Relaxed point defects in ThRh3Zn2 (P-3m1)

Each is one defect in a periodic cell, named by the atoms that it adds and removes. Nearby atoms may have rearranged, and its site needn't be the most stable one. Unless it was free, the lattice is the bulk crystal's, which may come from another functional.

One Th vacancy (Rh27Th8Zn18), relaxed in r2SCAN:
53
Lattice="6.6862 -3.8603 -5.6856 0 7.7206 -5.6856 6.6862 3.8603 5.6856" pbc="T T T"
Rh 6.686 3.86 -8.624
Zn 6.686 -1.392 -7.448
Zn 2.138 6.487 -7.448
Zn 11.235 6.487 -7.448
Rh 6.686 1.273 -7.057
Rh 4.446 5.154 -7.057
Rh 8.927 5.154 -7.057
Th 6.686 3.86 -5.792
Th 4.375 0.144 -5.686
Th 2.312 3.717 -5.686
Rh 6.686 -1.331 -4.805
Rh 2.191 6.456 -4.805
Rh 11.182 6.456 -4.805
Rh 4.483 2.588 -4.27
Rh 8.89 2.588 -4.27
Rh 6.686 6.404 -4.27
Zn 6.686 1.204 -3.886
Zn 4.386 5.188 -3.886
Zn 8.987 5.188 -3.886
Zn 2.203 1.272 -3.449
Zn 11.17 1.272 -3.449
Zn 6.686 9.037 -3.449
Rh 4.453 -0.008 -2.843
Rh 8.92 -0.008 -2.843
Rh 2.219 3.86 -2.843
Rh 6.686 3.86 -2.843
Rh 11.154 3.86 -2.843
Rh 4.453 7.729 -2.843
Rh 8.92 7.729 -2.843
Zn 6.686 -1.317 -2.236
Zn 2.203 6.449 -2.236
Zn 11.17 6.449 -2.236
Zn 4.386 2.532 -1.8
Zn 8.987 2.532 -1.8
Zn 6.686 6.517 -1.8
Rh 6.686 1.316 -1.416
Rh 4.483 5.132 -1.416
Rh 8.89 5.132 -1.416
Rh 2.191 1.265 -0.88
Rh 11.182 1.265 -0.88
Rh 6.686 9.051 -0.88
Th 4.623 0 0
Th 8.749 0 0
Th 2.312 4.004 0
Th 4.375 7.577 0
Th 6.686 3.86 0.106
Rh 4.446 2.567 1.371
Rh 8.927 2.567 1.371
Rh 6.686 6.447 1.371
Zn 2.138 1.234 1.763
Zn 11.235 1.234 1.763
Zn 6.686 9.113 1.763
Rh 6.686 3.86 2.938

One Rh vacancy (Rh26Th9Zn18), relaxed in r2SCAN:
53
Lattice="6.6862 -3.8603 -5.6856 0 7.7206 -5.6856 6.6862 3.8603 5.6856" pbc="T T T"
Zn 6.686 1.262 -9.448
Rh 6.686 3.843 -8.629
Rh 4.531 5.19 -7.197
Rh 8.841 5.19 -7.197
Rh 6.686 1.333 -6.853
Th 6.686 -3.766 -5.655
Th 4.539 -0.047 -5.655
Th 8.833 -0.047 -5.655
Th 2.38 3.948 -5.661
Th 10.993 3.948 -5.661
Th 6.686 4.126 -5.714
Th 4.687 7.588 -5.714
Th 8.685 7.588 -5.714
Rh 4.486 2.594 -4.461
Rh 8.887 2.594 -4.461
Rh 2.261 6.448 -4.461
Rh 11.112 6.448 -4.461
Rh 6.686 6.434 -4.064
Zn 6.686 1.413 -3.937
Zn 2.208 1.299 -3.762
Zn 11.165 1.299 -3.762
Zn 4.449 5.142 -3.528
Zn 8.923 5.142 -3.528
Zn 6.686 9.017 -3.528
Rh 4.443 0.009 -2.943
Rh 8.93 0.009 -2.943
Rh 2.225 3.858 -2.793
Rh 6.686 3.864 -2.784
Rh 11.148 3.858 -2.793
Rh 4.461 7.719 -2.784
Rh 8.912 7.719 -2.784
Zn 6.686 -1.287 -2.56
Zn 4.43 2.575 -1.928
Zn 8.942 2.575 -1.928
Zn 2.216 6.41 -1.928
Zn 11.156 6.41 -1.928
Zn 6.686 6.434 -1.604
Rh 6.686 1.201 -1.511
Rh 2.269 1.263 -1.167
Rh 11.103 1.263 -1.167
Rh 4.452 5.144 -1.004
Rh 8.921 5.144 -1.004
Rh 6.686 9.014 -1.004
Th 6.686 3.686 0.025
Rh 6.686 6.434 1.057
Rh 4.461 2.539 1.224
Rh 8.911 2.539 1.224
Zn 2.338 1.224 1.748
Zn 11.034 1.224 1.748
Rh 6.686 3.865 2.893
Zn 6.686 6.434 3.592
Zn 4.472 2.597 3.758
Zn 8.9 2.597 3.758

One Zn vacancy (Rh27Th9Zn17), relaxed in r2SCAN:
53
Lattice="6.6862 -3.8603 -5.6856 0 7.7206 -5.6856 6.6862 3.8603 5.6856" pbc="T T T"
Rh 6.686 3.802 -8.549
Rh 4.517 5.181 -7.152
Rh 8.855 5.181 -7.152
Rh 6.686 1.311 -6.973
Th 6.686 4.11 -5.758
Th 4.673 7.596 -5.758
Th 8.699 7.596 -5.758
Th 6.686 -3.608 -5.658
Th 4.676 -0.126 -5.658
Th 8.696 -0.126 -5.658
Th 2.397 3.958 -5.696
Th 10.975 3.958 -5.696
Rh 4.492 2.567 -4.508
Rh 8.88 2.567 -4.508
Rh 2.24 6.467 -4.508
Rh 11.132 6.467 -4.508
Rh 6.686 6.434 -4.11
Zn 6.686 1.389 -3.896
Rh 6.686 -1.287 -3.656
Zn 4.455 5.145 -3.525
Zn 8.918 5.145 -3.525
Zn 6.686 9.011 -3.525
Rh 4.407 0.029 -2.863
Rh 8.966 0.029 -2.863
Rh 2.229 3.86 -2.863
Rh 11.144 3.86 -2.863
Rh 6.686 3.855 -2.835
Rh 4.453 7.723 -2.835
Rh 8.92 7.723 -2.835
Zn 4.414 2.593 -1.957
Zn 8.958 2.593 -1.957
Zn 2.224 6.386 -1.957
Zn 11.148 6.386 -1.957
Zn 6.686 6.434 -1.649
Rh 6.686 1.218 -1.467
Rh 2.25 1.275 -1.287
Rh 11.123 1.275 -1.287
Rh 4.426 5.129 -0.978
Rh 8.946 5.129 -0.978
Rh 6.686 9.044 -0.978
Th 6.686 3.666 -0.01
Rh 6.686 6.434 0.969
Rh 4.435 2.547 1.177
Rh 8.938 2.547 1.177
Zn 2.318 1.236 1.79
Zn 11.055 1.236 1.79
Zn 4.46 5.148 1.831
Zn 8.913 5.148 1.831
Zn 6.686 9.005 1.831
Rh 6.686 3.86 2.823
Zn 6.686 6.434 3.479
Zn 4.496 2.601 3.729
Zn 8.876 2.601 3.729
